Relaxed structures from a DFT study of Ag on Si's site in SiC (P63mc)

They can include metastable forms and reference structures, such as a clean host or a free molecule. Learned potentials proposed many of the starting structures, and made any amorphous part.

A periodic cell (AgC48Si47, charge +1), relaxed in r2SCAN:
96
Lattice="0 0 10.0772 9.2335 5.3309 0 0 10.6619 0" pbc="T T T"
Si 3.079 5.342 -0.001
Si 4.626 13.322 -0.001
C 7.477 8.052 1.775
C 9.173 15.779 1.776
C 1.738 2.78 1.88
C 0.004 5.318 1.886
C 6.135 5.319 1.875
C 3.087 5.357 1.883
C 1.519 7.991 1.871
C 4.576 8.006 1.872
C 6.138 10.65 1.871
C 3.069 10.672 1.885
C 4.643 13.321 1.882
C 7.681 13.287 1.873
Si 4.61 4.439 2.519
Si 1.563 4.488 2.548
Si 3.069 7.12 2.518
Si 6.096 7.087 2.506
Ag 9.227 7.106 2.495
Si 1.546 9.768 2.514
Si 4.604 9.768 2.513
Si 7.691 9.783 2.514
Si 3.131 12.435 2.548
Si 6.161 12.424 2.518
Si 9.222 12.43 2.513
Si 7.649 15.061 2.505
C 4.622 4.446 4.41
C 7.699 4.446 4.396
C 1.558 4.461 4.43
C 0.004 7.107 4.405
C 3.083 7.116 4.405
C 6.161 7.111 4.397
C 1.546 9.775 4.401
C 4.618 9.777 4.405
C 7.7 9.779 4.401
C 3.103 12.446 4.43
C 6.165 12.441 4.405
C 0.063 1.814 4.617
Si 0.008 5.336 5.04
Si 3.094 5.345 5.044
Si 6.16 5.333 5.029
Si 1.544 7.994 5.027
Si 4.62 8.002 5.029
Si 7.681 8.02 5.037
Si 0.014 10.639 5.037
Si 3.086 10.666 5.04
Si 6.157 10.668 5.027
Si 4.637 13.334 5.044
Si 7.701 13.327 5.029
Si 1.6 2.7 5.079
C 0.004 5.33 6.923
C 3.086 5.337 6.928
C 6.155 5.33 6.912
C 1.543 7.994 6.91
C 4.613 7.999 6.911
C 7.697 8 6.927
C 0.004 10.663 6.927
C 3.079 10.665 6.923
C 6.156 10.666 6.91
C 4.626 13.331 6.928
C 7.695 13.323 6.911
C 1.565 2.68 6.963
Si 4.622 6.225 7.549
Si 7.687 6.215 7.535
Si 0.002 8.868 7.531
Si 3.076 8.887 7.547
Si 6.142 8.895 7.531
Si 7.696 11.547 7.547
Si 6.164 14.216 7.549
Si 1.548 0.892 7.557
Si 0.008 3.558 7.557
Si 3.1 3.566 7.569
Si 1.543 6.221 7.552
Si 4.62 11.553 7.552
C 1.537 6.213 9.447
C 4.616 6.223 9.443
C 7.68 6.21 9.423
C 3.066 8.889 9.441
C 6.128 8.893 9.414
C 7.692 11.537 9.441
C 4.61 11.551 9.447
C 6.159 14.213 9.443
C 9.227 14.187 9.414
C 1.529 0.886 9.456
C 3.093 3.562 9.467
C 9.227 8.877 9.456
Si 7.662 7.989 10.013
Si 9.211 15.968 10.014
Si 1.537 2.664 10.065
Si 6.146 5.324 10.063
Si 1.533 7.992 10.058
Si 4.6 7.999 10.061
Si 3.073 10.662 10.072
Si 6.148 10.66 10.058
Si 9.231 10.657 10.073
Si 7.689 13.311 10.062

A periodic cell (AgC48Si47, charge +1, atomic moments summing to 1.2 μB), relaxed in r2SCAN:
96
Lattice="0 0 10.0772 9.2335 5.3309 0 0 10.6619 0" pbc="T T T"
C 1.74 2.784 1.802
C 7.492 8.086 1.796
C 9.207 15.774 1.797
C 0.004 5.327 1.888
C 6.15 5.326 1.887
C 3.091 5.352 1.882
C 1.531 7.988 1.88
C 4.588 8.008 1.881
C 3.076 10.666 1.887
C 6.141 10.66 1.881
C 4.638 13.327 1.881
C 7.688 13.295 1.882
Si 4.616 4.442 2.523
Si 1.558 4.48 2.531
Si 3.077 7.114 2.527
Si 6.108 7.092 2.53
Ag 9.229 7.107 2.51
Si 1.564 9.759 2.533
Si 4.61 9.772 2.524
Si 7.696 9.803 2.534
Si 3.119 12.435 2.531
Si 6.161 12.433 2.527
Si 9.229 12.434 2.522
Si 7.66 15.067 2.529
C 3.081 1.779 4.417
C 1.544 4.449 4.417
C 4.617 4.442 4.413
C 0.001 7.104 4.412
C 3.078 7.11 4.411
C 6.152 7.109 4.416
C 1.539 9.771 4.417
C 4.615 9.775 4.414
C 7.693 9.775 4.418
C 6.155 12.438 4.412
C 7.691 15.097 4.415
C 0.003 1.779 4.659
Si 0.003 5.331 5.046
Si 3.083 5.336 5.042
Si 6.154 5.329 5.041
Si 1.54 7.991 5.039
Si 4.612 8.001 5.04
Si 3.079 10.664 5.044
Si 6.151 10.665 5.041
Si 4.621 13.328 5.04
Si 7.695 13.318 5.039
Si 1.568 2.684 5.068
Si 7.668 8.011 5.071
Si 9.231 15.962 5.067
C 0.001 5.33 6.928
C 3.083 5.335 6.923
C 6.156 5.33 6.924
C 1.542 7.991 6.922
C 4.613 7.999 6.923
C 3.077 10.662 6.927
C 6.152 10.666 6.925
C 4.622 13.329 6.922
C 7.693 13.321 6.922
C 1.551 2.672 6.953
C 7.683 8.003 6.954
C 0 10.648 6.95
Si 0.001 8.865 7.549
Si 0.003 3.559 7.559
Si 3.095 3.564 7.554
Si 1.543 6.217 7.555
Si 4.62 6.223 7.553
Si 7.69 6.215 7.556
Si 3.076 8.885 7.555
Si 6.141 8.895 7.553
Si 1.544 11.55 7.559
Si 7.694 11.547 7.555
Si 4.615 11.554 7.555
Si 6.16 14.214 7.554
C 3.102 3.568 9.436
C 4.624 6.225 9.448
C 7.691 6.215 9.448
C 0 8.856 9.434
C 3.073 8.887 9.45
C 6.134 8.898 9.438
C 6.163 14.216 9.449
C 1.539 0.888 9.453
C 0.001 3.555 9.454
C 1.543 6.214 9.451
C 7.695 11.542 9.451
C 4.613 11.554 9.451
Si 1.557 2.675 10.035
Si 7.683 7.999 10.026
Si 9.231 15.977 10.027
Si 0.002 5.331 10.075
Si 3.087 5.337 10.071
Si 6.153 5.327 10.074
Si 1.541 7.991 10.068
Si 4.608 7.998 10.071
Si 3.077 10.662 10.074
Si 6.151 10.667 10.069
Si 4.625 13.33 10.07
Si 7.692 13.317 10.072

A periodic cell (AgC48Si47, charge +3), relaxed in r2SCAN:
96
Lattice="0 0 10.0772 9.2335 5.3309 0 0 10.6619 0" pbc="T T T"
C 1.709 2.767 1.812
C 7.492 8.127 1.801
C 0.011 10.431 1.801
C 4.619 2.675 1.876
C -0.001 5.34 1.882
C 3.087 5.337 1.877
C 6.155 5.334 1.886
C 1.537 7.982 1.875
C 4.588 8.012 1.876
C 3.084 10.664 1.881
C 6.135 10.675 1.873
C 7.69 13.3 1.878
Si 4.618 4.447 2.533
Si 1.538 4.501 2.545
Si 3.08 7.114 2.536
Si 6.104 7.096 2.536
Ag 9.207 7.099 2.497
Si 1.593 9.747 2.539
Si 4.619 9.774 2.526
Si 7.692 9.838 2.537
Si 3.125 12.412 2.545
Si 6.157 12.443 2.535
Si 9.232 12.446 2.526
Si 7.657 15.072 2.537
C 3.085 1.781 4.419
C 4.617 4.446 4.415
C 1.542 4.455 4.418
C 0.002 7.112 4.413
C 3.078 7.111 4.414
C 6.147 7.112 4.415
C 1.547 9.77 4.417
C 4.618 9.778 4.413
C 7.691 9.789 4.415
C 6.155 12.445 4.414
C 7.69 15.099 4.416
C 0.001 1.783 4.623
Si 4.626 2.674 5.045
Si 0 5.344 5.048
Si 3.088 5.341 5.046
Si 6.15 5.332 5.046
Si 1.54 7.99 5.044
Si 4.608 8.005 5.042
Si 3.087 10.663 5.047
Si 6.147 10.673 5.043
Si 7.696 13.32 5.044
Si 1.587 2.699 5.056
Si 7.644 8.033 5.051
Si 0.002 10.607 5.052
C 0.002 0.002 6.939
C 1.541 2.671 6.943
C 4.622 2.671 6.926
C 0.001 5.337 6.925
C 3.083 5.338 6.926
C 6.157 5.334 6.925
C 1.543 7.996 6.926
C 4.611 8 6.924
C 7.695 8.001 6.94
C 3.079 10.665 6.924
C 6.153 10.671 6.925
C 7.692 13.326 6.925
Si 0.001 3.571 7.545
Si 3.095 3.567 7.543
Si 7.686 6.217 7.548
Si 0.001 8.868 7.539
Si 6.138 8.899 7.538
Si 1.551 11.548 7.546
Si 6.158 3.558 7.555
Si 1.542 6.222 7.553
Si 4.62 6.225 7.554
Si 3.078 8.89 7.553
Si 4.616 11.557 7.552
Si 7.695 11.552 7.552
C 0 3.564 9.444
C 3.095 3.568 9.447
C 1.54 6.219 9.447
C 4.62 6.226 9.449
C 7.693 6.22 9.449
C -0.001 8.861 9.438
C 3.074 8.892 9.447
C 6.133 8.9 9.437
C 7.696 11.547 9.446
C 1.546 11.551 9.444
C 4.614 11.557 9.446
C 6.16 3.558 9.45
Si 1.539 2.669 10.007
Si 7.688 8.008 10.009
Si 0.006 10.654 10.009
Si 0.003 5.344 10.068
Si 3.079 5.345 10.068
Si 6.149 5.33 10.071
Si 1.549 7.993 10.065
Si 4.605 7.998 10.066
Si 3.088 10.662 10.067
Si 6.154 10.677 10.062
Si 4.625 13.327 10.067
Si 7.688 13.32 10.068

A periodic cell (AgC48Si47, charge -2, atomic moments summing to 0.6 μB), relaxed in r2SCAN:
96
Lattice="0 0 10.0772 9.2335 5.3309 0 0 10.6619 0" pbc="T T T"
Si 1.566 2.682 0.018
Si 4.624 2.675 0.005
Si 0.001 5.317 0.006
Si 3.09 5.332 0.006
Si 6.163 5.334 0.003
Si 1.533 7.988 0.002
Si 4.61 8.006 0.005
Si 3.066 10.669 0.006
Si 6.145 10.661 0.002
Si 7.7 13.316 0.005
C 1.759 2.796 1.803
C 7.478 8.09 1.788
C 9.203 15.757 1.791
C 0.002 5.319 1.891
C 6.153 5.328 1.887
C 3.098 5.368 1.89
C 1.539 7.974 1.888
C 4.582 8.008 1.889
C 3.067 10.67 1.891
C 6.135 10.673 1.889
C 4.658 13.327 1.889
C 7.685 13.29 1.889
Ag 0.006 1.78 2.52
Si 3.084 1.809 2.506
Si 1.569 4.434 2.507
Si 4.617 4.443 2.509
Si 3.075 7.114 2.514
Si 6.137 7.113 2.511
Si 1.52 9.767 2.511
Si 4.601 9.778 2.513
Si 7.682 9.763 2.512
Si 6.159 12.432 2.514
Si 9.229 12.425 2.512
Si 7.691 15.083 2.511
C 3.079 1.784 4.413
C 1.545 4.441 4.414
C 4.618 4.443 4.409
C 0 7.102 4.411
C 3.077 7.111 4.41
C 6.154 7.111 4.413
C 1.53 9.775 4.413
C 4.611 9.776 4.412
C 7.692 9.764 4.413
C 6.157 12.435 4.41
C 7.696 15.099 4.413
C 0.002 1.776 4.682
Si 0.004 5.318 5.029
Si 3.076 5.33 5.03
Si 6.163 5.334 5.027
Si 1.538 7.999 5.028
Si 4.617 7.997 5.03
Si 3.067 10.671 5.028
Si 6.157 10.658 5.029
Si 4.616 13.325 5.029
Si 7.696 13.327 5.03
Si 1.524 2.657 5.067
Si 9.229 5.352 5.068
Si 7.712 7.981 5.069
C 0.001 5.327 6.922
C 3.086 5.338 6.917
C 6.157 5.331 6.92
C 1.54 7.988 6.917
C 4.609 8.001 6.918
C 3.075 10.665 6.922
C 6.15 10.666 6.917
C 4.627 13.33 6.917
C 7.695 13.317 6.918
C 1.569 2.682 6.965
C 7.67 8.011 6.964
C 0.001 10.632 6.963
Si 1.537 0.894 7.57
Si 0.005 3.55 7.57
Si 3.1 3.566 7.563
Si 1.544 6.214 7.554
Si 4.622 6.226 7.554
Si 7.697 6.219 7.563
Si 0.002 8.866 7.561
Si 3.072 8.887 7.554
Si 6.14 8.895 7.561
Si 7.694 11.543 7.554
Si 4.614 11.556 7.554
Si 6.164 14.215 7.554
C 3.114 3.575 9.426
C 4.625 6.23 9.449
C 7.692 6.218 9.447
C 0.001 8.851 9.428
C 3.068 8.888 9.45
C 6.127 8.902 9.429
C 7.692 11.54 9.45
C 6.17 14.217 9.449
C 1.538 0.893 9.457
C 0.004 3.552 9.457
C 1.544 6.21 9.45
C 4.612 11.558 9.45
Si 7.678 8.001 10.067
Si 9.228 15.975 10.07

A periodic cell (AgC48Si47, atomic moments summing to 1.8 μB), relaxed in r2SCAN:
96
Lattice="0 0 10.0772 9.2335 5.3309 0 0 10.6619 0" pbc="T T T"
Si 0.001 5.327 0.001
Si 6.158 5.332 0.001
Si 3.075 10.664 0
C 1.744 2.784 1.805
C 7.484 8.118 1.803
C 0 10.42 1.803
C -0.001 5.326 1.889
C 3.098 5.348 1.884
C 6.16 5.333 1.89
C 1.543 7.967 1.884
C 4.586 8.006 1.885
C 3.074 10.663 1.889
C 6.132 10.68 1.884
C 4.641 13.335 1.885
C 7.688 13.295 1.885
Si 4.621 4.445 2.519
Si 1.556 4.472 2.522
Si 3.077 7.108 2.52
Si 6.119 7.11 2.521
Ag 9.228 7.106 2.513
Si 1.556 9.742 2.521
Si 4.608 9.775 2.517
Si 7.676 9.804 2.521
Si 3.112 12.438 2.522
Si 6.155 12.437 2.52
Si 9.231 12.431 2.518
Si 7.678 15.072 2.521
C 3.082 1.779 4.415
C 1.543 4.445 4.415
C 4.619 4.443 4.413
C -0.001 7.104 4.412
C 3.076 7.108 4.411
C 6.15 7.11 4.414
C 1.538 9.769 4.414
C 4.613 9.774 4.412
C 7.69 9.774 4.414
C 6.156 12.437 4.411
C 7.694 15.098 4.414
C 9.232 7.107 4.66
Si 0 5.328 5.038
Si 3.083 5.335 5.036
Si 6.158 5.332 5.039
Si 1.539 7.992 5.036
Si 4.611 7.998 5.037
Si 3.076 10.663 5.038
Si 6.152 10.664 5.036
Si 4.623 13.329 5.037
Si 7.694 13.321 5.037
Si 1.56 2.677 5.065
Si 7.673 8.008 5.066
Si 0 10.637 5.066
C 0.001 5.328 6.924
C 3.083 5.335 6.921
C 6.157 5.331 6.926
C 1.539 7.99 6.921
C 4.609 7.999 6.922
C 3.077 10.663 6.925
C 6.151 10.665 6.921
C 4.624 13.329 6.921
C 7.694 13.319 6.922
C 1.553 2.673 6.952
C 7.681 8.004 6.954
C 0 10.646 6.954
Si 0.001 3.556 7.562
Si 3.096 3.564 7.555
Si 1.542 6.216 7.555
Si 4.62 6.224 7.556
Si 7.692 6.217 7.563
Si 0 8.865 7.555
Si 3.073 8.886 7.555
Si 6.139 8.894 7.555
Si 1.542 11.549 7.562
Si 7.694 11.544 7.555
Si 4.616 11.554 7.555
Si 6.162 14.215 7.556
C 3.104 3.569 9.435
C 1.542 6.212 9.45
C 0 8.856 9.435
C 3.069 8.888 9.449
C 6.131 8.899 9.435
C 7.694 11.54 9.45
C 4.612 11.557 9.45
C 1.539 0.889 9.454
C 0.001 3.553 9.454
C 4.623 6.227 9.451
C 7.696 6.22 9.455
C 6.166 14.217 9.451
Si 1.557 2.676 10.045
Si 7.676 8.007 10.046
Si 0 10.64 10.046
Si 4.625 2.67 10.075
Si 3.086 5.336 10.075
Si 1.539 7.986 10.074
Si 4.606 8.002 10.075
Si 6.147 10.667 10.074
Si 7.695 13.314 10.075

A periodic cell (AgC48Si47, charge +2, atomic moments summing to 0.6 μB), relaxed in r2SCAN:
96
Lattice="0 0 10.0772 9.2335 5.3309 0 0 10.6619 0" pbc="T T T"
C 1.74 2.783 1.78
C 7.495 8.106 1.813
C 9.228 15.769 1.816
C 0.002 5.333 1.878
C 3.093 5.347 1.87
C 6.157 5.331 1.882
C 1.536 7.982 1.872
C 4.591 8.009 1.875
C 3.08 10.663 1.878
C 6.139 10.668 1.871
C 4.635 13.332 1.869
C 7.692 13.3 1.876
Ag 0.009 1.784 2.498
Si 4.62 4.444 2.518
Si 1.555 4.489 2.518
Si 3.082 7.112 2.525
Si 6.107 7.093 2.533
Si 1.584 9.749 2.536
Si 4.615 9.772 2.519
Si 7.695 9.825 2.535
Si 3.127 12.428 2.519
Si 6.16 12.439 2.525
Si 9.231 12.438 2.52
Si 7.658 15.069 2.534
C 1.538 4.444 4.403
C 4.614 4.441 4.405
C 3.074 7.107 4.407
C 6.141 7.106 4.414
C 1.539 9.766 4.415
C 4.613 9.773 4.408
C 7.689 9.777 4.414
C 3.079 12.437 4.403
C 6.153 12.436 4.407
C 9.232 12.436 4.408
C 7.686 15.092 4.415
C 9.207 7.091 4.626
Si 1.571 2.683 5.039
Si 4.62 2.667 5.032
Si 0.001 5.333 5.038
Si 3.081 5.333 5.032
Si 6.146 5.325 5.041
Si 1.537 7.986 5.038
Si 4.604 8 5.038
Si 3.08 10.661 5.039
Si 6.146 10.665 5.038
Si 7.692 13.314 5.039
Si 7.645 8.015 5.058
Si 9.225 15.94 5.059
C 1.536 2.663 6.931
C 0 5.331 6.919
C 3.08 5.334 6.912
C 6.154 5.33 6.921
C 1.54 7.992 6.921
C 4.611 7.997 6.921
C 7.687 7.999 6.945
C 3.078 10.661 6.919
C 6.153 10.665 6.921
C 4.621 13.327 6.912
C 7.692 13.322 6.921
C 9.232 15.983 6.946
Si 0 3.564 7.545
Si 3.095 3.563 7.532
Si 1.541 6.216 7.547
Si 4.616 6.221 7.548
Si 0 8.865 7.545
Si 3.076 8.885 7.55
Si 6.139 8.895 7.544
Si 1.547 11.544 7.545
Si 7.694 11.548 7.55
Si 4.615 11.553 7.547
Si 6.157 14.214 7.548
Si 7.685 6.213 7.55
C 0.005 3.559 9.442
C 3.103 3.568 9.418
C 1.543 6.216 9.442
C 4.624 6.225 9.443
C 7.695 6.219 9.449
C 0.002 8.863 9.443
C 3.076 8.889 9.444
C 6.139 8.897 9.442
C 7.697 11.546 9.444
C 1.546 11.552 9.443
C 4.615 11.555 9.442
C 6.164 14.219 9.443
Si 1.563 2.679 10.009
Si 7.694 8.004 10.019
Si 0.007 10.658 10.02
Si 0.003 5.338 10.065
Si 3.086 5.339 10.058
Si 6.152 5.329 10.068
Si 1.549 7.99 10.063
Si 4.609 7.995 10.066
Si 3.085 10.661 10.065
Si 6.155 10.674 10.062
Si 4.627 13.33 10.058
Si 7.689 13.321 10.067

A periodic cell (AgC92Si91, charge -3), relaxed in r2SCAN:
184
Lattice="1.5389 7.9964 10.0772 10.7724 7.9964 0 -9.2335 10.6619 0" pbc="T T T"
Si -1.554 2.671 0.025
Si 1.552 2.672 0.027
Si -3.082 5.324 0.008
Si 0 5.315 0.013
Si 3.084 5.324 0.009
Si 6.159 5.334 0.01
Si -4.623 7.998 0.006
Si -1.542 7.986 0.012
Si 1.539 7.985 0.012
Si 4.622 7.999 0.006
Si 7.707 7.999 0.011
Si -6.168 10.669 0.013
Si -3.083 10.661 0.008
Si -0.004 10.655 0.006
Si 3.073 10.66 0.006
Si 6.158 10.665 0.006
Si -4.621 13.333 0.014
Si -1.539 13.325 0.007
Si 1.542 13.327 0.004
Si 4.62 13.323 0.008
Si 0.008 15.988 0.008
Si 3.074 15.992 0.012
Si 1.539 18.638 0.026
C 1.764 2.796 1.801
C 9.008 10.79 1.799
C 1.538 18.396 1.801
C 0 5.33 1.893
C 3.099 5.372 1.895
C -4.624 8.007 1.894
C -1.541 7.995 1.898
C 1.54 7.996 1.898
C 4.623 8.009 1.894
C 7.697 7.993 1.891
C -6.161 10.664 1.893
C -3.082 10.653 1.896
C -0.006 10.657 1.896
C 3.061 10.659 1.894
C 6.114 10.656 1.892
C -4.573 13.321 1.899
C -1.531 13.309 1.896
C 1.544 13.32 1.894
C 4.625 13.311 1.895
C 7.676 13.368 1.894
C -3.075 15.994 1.896
C -0.024 15.951 1.895
C 3.103 15.955 1.898
Si -1.556 4.421 2.507
Si 1.558 4.423 2.508
Si -3.091 7.118 2.522
Si 0 7.091 2.521
Si 3.092 7.117 2.522
Si 6.169 7.115 2.519
Si -4.638 9.781 2.519
Si -1.545 9.769 2.523
Si 1.531 9.769 2.523
Si 4.607 9.78 2.52
Si 7.703 9.793 2.506
Ag 10.772 9.771 2.515
Si -3.067 12.434 2.521
Si 0.006 12.436 2.521
Si 3.08 12.435 2.52
Si 6.166 12.429 2.516
Si -6.166 12.462 2.511
Si -4.617 15.101 2.515
Si -1.542 15.088 2.519
Si 1.54 15.106 2.517
Si 4.62 15.089 2.519
Si 0.025 17.76 2.509
Si 3.052 17.762 2.51
C 1.543 4.439 4.416
C -0.001 7.104 4.417
C 3.081 7.109 4.419
C -4.625 9.772 4.416
C -1.542 9.771 4.417
C 1.536 9.771 4.417
C 4.614 9.774 4.418
C 7.695 9.774 4.414
C -6.156 12.442 4.419
C -3.075 12.434 4.418
C 0.002 12.436 4.417
C 3.078 12.436 4.416
C 6.157 12.435 4.416
C 9.227 12.434 4.415
C -4.613 15.101 4.415
C -1.54 15.1 4.417
C 1.539 15.101 4.418
C 4.617 15.1 4.417
C 7.69 15.106 4.42
C -3.076 17.77 4.418
C 0.003 17.764 4.419
C 3.072 17.765 4.42
C 1.539 20.432 4.687
Si -0.002 5.311 5.027
Si -1.539 7.991 5.041
Si 1.538 7.99 5.043
Si 4.619 7.996 5.041
Si -3.087 10.658 5.036
Si -0.002 10.659 5.044
Si 3.077 10.658 5.044
Si 6.168 10.655 5.035
Si -4.625 13.322 5.037
Si -1.54 13.328 5.037
Si 1.54 13.328 5.041
Si 4.621 13.326 5.036
Si 7.702 13.319 5.038
Si -6.16 15.983 5.034
Si -3.079 15.993 5.037
Si 0.001 16 5.038
Si 3.075 16 5.038
Si 6.152 15.994 5.04
Si -1.526 18.664 5.03
Si 4.599 18.665 5.031
Si 9.255 10.647 5.059
Si 1.537 18.681 5.061
Si 3.055 21.31 5.06
C 1.539 7.991 6.926
C -3.086 10.657 6.919
C -0.004 10.66 6.926
C 3.077 10.661 6.927
C 6.159 10.66 6.924
C -4.611 13.326 6.932
C -1.538 13.329 6.92
C 1.539 13.323 6.928
C 4.618 13.329 6.92
C 7.691 13.329 6.933
C 10.768 13.32 6.919
C -6.145 15.989 6.922
C -3.076 15.993 6.93
C 0 15.985 6.934
C 3.077 15.985 6.935
C 6.153 15.994 6.93
C 9.233 15.99 6.927
C -4.614 18.659 6.928
C -1.538 18.657 6.931
C 4.612 18.657 6.931
C 1.537 18.626 6.972
C -0.025 21.336 6.97
C 3.104 21.336 6.97
Si 0.001 8.881 7.572
Si 3.077 8.883 7.572
Si 1.538 11.546 7.573
Si -1.551 11.553 7.552
Si 4.626 11.552 7.553
Si 7.69 11.553 7.58
Si -3.077 14.215 7.562
Si -0.001 14.211 7.564
Si 3.08 14.21 7.563
Si 6.156 14.216 7.562
Si 9.237 14.21 7.562
Si -7.694 16.863 7.55
Si -4.618 16.883 7.563
Si -1.537 16.882 7.561
Si 1.538 16.871 7.58
Si 4.612 16.882 7.561
Si 7.696 16.88 7.562
Si -3.075 19.548 7.563
Si 0.003 19.548 7.565
Si 3.07 19.548 7.565
Si 6.15 19.545 7.56
Si 1.539 22.204 7.565
Si 4.625 22.213 7.578
C -1.562 11.561 9.415
C 4.636 11.562 9.416
C 3.08 24.849 9.416
C 3.078 8.884 9.451
C 1.538 11.549 9.451
C -3.079 14.22 9.455
C -0.001 14.211 9.457
C 3.08 14.21 9.457
C 6.159 14.222 9.455
C 9.237 14.213 9.456
C -4.618 16.883 9.456
C -1.539 16.879 9.458
C 1.538 16.867 9.474
C 4.614 16.879 9.459
C 7.696 16.882 9.454
C 10.773 16.879 9.451
C -3.078 19.548 9.458
C -0.004 19.541 9.465
C 3.074 19.542 9.465
C 6.149 19.543 9.454
C -1.541 22.217 9.471
C 1.539 22.205 9.462
C 4.629 22.21 9.469

A periodic cell (AgC92Si91, charge -1, atomic moments summing to 1.2 μB), relaxed in r2SCAN:
184
Lattice="1.5389 7.9964 10.0772 10.7724 7.9964 0 -9.2335 10.6619 0" pbc="T T T"
Si -0.002 5.319 0.005
Si 3.079 5.329 0.002
Si 6.155 5.33 0.007
Si -4.62 7.997 0.005
Si -1.542 7.988 0.009
Si 1.538 7.989 0.01
Si 4.617 7.996 0.004
Si 7.696 7.993 0.002
Si -6.164 10.665 0.007
Si -3.082 10.659 0.008
Si -0.003 10.655 0.008
Si 3.073 10.659 0.008
Si -4.618 13.327 0.006
Si -1.541 13.323 0.007
Si 1.542 13.325 0.007
Si 4.619 13.323 0.008
Si 0.001 15.984 0.002
Si 3.076 15.989 0.004
C 1.739 2.78 1.802
C 9.031 10.766 1.775
C 1.529 18.428 1.78
C -0.001 5.328 1.893
C 3.093 5.352 1.892
C -4.622 7.999 1.893
C -1.543 7.992 1.895
C 1.538 7.994 1.897
C 4.618 8 1.893
C 7.689 7.991 1.89
C -6.16 10.661 1.896
C -3.081 10.655 1.896
C -0.005 10.656 1.896
C 3.068 10.656 1.895
C 6.126 10.661 1.888
C -4.59 13.323 1.895
C -1.537 13.316 1.895
C 1.54 13.319 1.896
C 4.617 13.319 1.895
C 7.678 13.346 1.889
C -3.076 15.99 1.895
C -0.012 15.963 1.892
C 3.087 15.969 1.893
Si -1.552 4.444 2.519
Si 1.551 4.456 2.533
Si -3.086 7.112 2.525
Si -0.002 7.102 2.526
Si 3.083 7.115 2.526
Si 6.157 7.106 2.524
Si -4.624 9.773 2.526
Si -1.543 9.767 2.526
Si 1.533 9.77 2.526
Si 4.607 9.773 2.525
Si 7.678 9.774 2.516
Si -6.137 12.439 2.534
Si -3.069 12.432 2.527
Si 0.001 12.433 2.524
Si 3.077 12.434 2.523
Si 6.154 12.435 2.521
Si -4.613 15.102 2.524
Si -1.542 15.092 2.524
Si 1.538 15.097 2.522
Si 4.619 15.095 2.524
Si -0.007 17.75 2.52
Si 3.074 17.756 2.524
Ag 10.755 9.764 2.551
C 1.545 4.44 4.425
C -0.002 7.103 4.419
C 3.082 7.108 4.42
C -4.623 9.771 4.419
C -1.542 9.769 4.418
C 1.537 9.771 4.418
C 4.616 9.772 4.419
C 7.701 9.774 4.415
C -6.153 12.44 4.427
C -3.076 12.435 4.42
C 0.001 12.437 4.417
C 3.077 12.436 4.417
C 6.155 12.435 4.416
C 9.231 12.431 4.416
C -4.613 15.103 4.417
C -1.538 15.103 4.418
C 1.538 15.102 4.418
C 4.615 15.101 4.418
C 7.69 15.102 4.42
C -3.074 17.77 4.419
C 0.006 17.77 4.42
C 3.072 17.767 4.421
C 1.557 20.44 4.682
Si -0.002 5.318 5.038
Si -1.542 7.991 5.04
Si 1.538 7.992 5.04
Si 4.621 7.995 5.043
Si -3.084 10.657 5.04
Si -0.003 10.66 5.04
Si 3.077 10.659 5.041
Si 6.164 10.657 5.039
Si -4.617 13.325 5.044
Si -1.538 13.327 5.04
Si 1.539 13.327 5.041
Si 4.617 13.325 5.04
Si 7.696 13.32 5.041
Si -6.153 15.989 5.042
Si -3.076 15.993 5.042
Si 0.002 15.997 5.043
Si 3.075 15.994 5.044
Si 6.151 15.991 5.043
Si -1.529 18.662 5.041
Si 4.607 18.66 5.043
Si 9.251 10.654 5.074
Si 1.543 18.672 5.079
Si 3.074 21.318 5.086
C 1.538 7.989 6.925
C -3.086 10.656 6.923
C -0.005 10.659 6.924
C 3.078 10.661 6.927
C 6.157 10.659 6.928
C -4.612 13.327 6.934
C -1.54 13.331 6.923
C 1.538 13.326 6.928
C 4.615 13.329 6.926
C 7.691 13.325 6.932
C 10.768 13.318 6.925
C -6.146 15.989 6.928
C -3.075 15.993 6.932
C 0 15.989 6.935
C 3.077 15.988 6.936
C 6.151 15.991 6.932
C 9.228 15.986 6.926
C -4.613 18.657 6.931
C -1.535 18.657 6.934
C 4.612 18.656 6.934
C 1.539 18.632 6.973
C -0.02 21.331 6.97
C 3.104 21.335 6.978
Si -1.551 11.553 7.544
Si 4.622 11.552 7.55
Si -7.695 16.864 7.547
Si -0.006 8.878 7.552
Si 3.078 8.881 7.556
Si 1.536 11.549 7.556
Si 7.689 11.55 7.578
Si -3.078 14.216 7.562
Si -0.001 14.213 7.562
Si 3.076 14.213 7.564
Si 6.155 14.214 7.562
Si 9.233 14.209 7.561
Si -4.615 16.881 7.563
Si -1.537 16.881 7.564
Si 1.538 16.871 7.582
Si 4.613 16.881 7.565
Si 7.692 16.878 7.56
Si -3.075 19.545 7.563
Si 0.003 19.546 7.574
Si 3.074 19.546 7.577
Si 6.15 19.545 7.561
Si 1.54 22.204 7.573
Si 4.626 22.213 7.582
C 3.075 8.881 9.445
C 1.535 11.547 9.444
C -1.563 11.559 9.417
C 4.63 11.557 9.431
C 10.764 16.874 9.438
C 3.077 24.849 9.422
C -3.081 14.219 9.456
C -0.002 14.209 9.458
C 3.076 14.21 9.459
C 6.157 14.217 9.457
C 9.233 14.211 9.457
C -4.618 16.884 9.459
C -1.539 16.878 9.46
C 1.537 16.868 9.473
C 4.614 16.878 9.461
C 7.693 16.88 9.455
C -3.081 19.545 9.46
C -0.005 19.54 9.469
C 3.075 19.543 9.47
C 6.147 19.543 9.455
C -1.543 22.214 9.469
C 1.538 22.204 9.466
C 4.628 22.21 9.471
Si -0.02 10.663 10.048
Si 3.082 10.663 10.056
Si -1.546 13.323 10.076
Si 12.304 15.973 10.051
Si 7.689 18.66 10.074
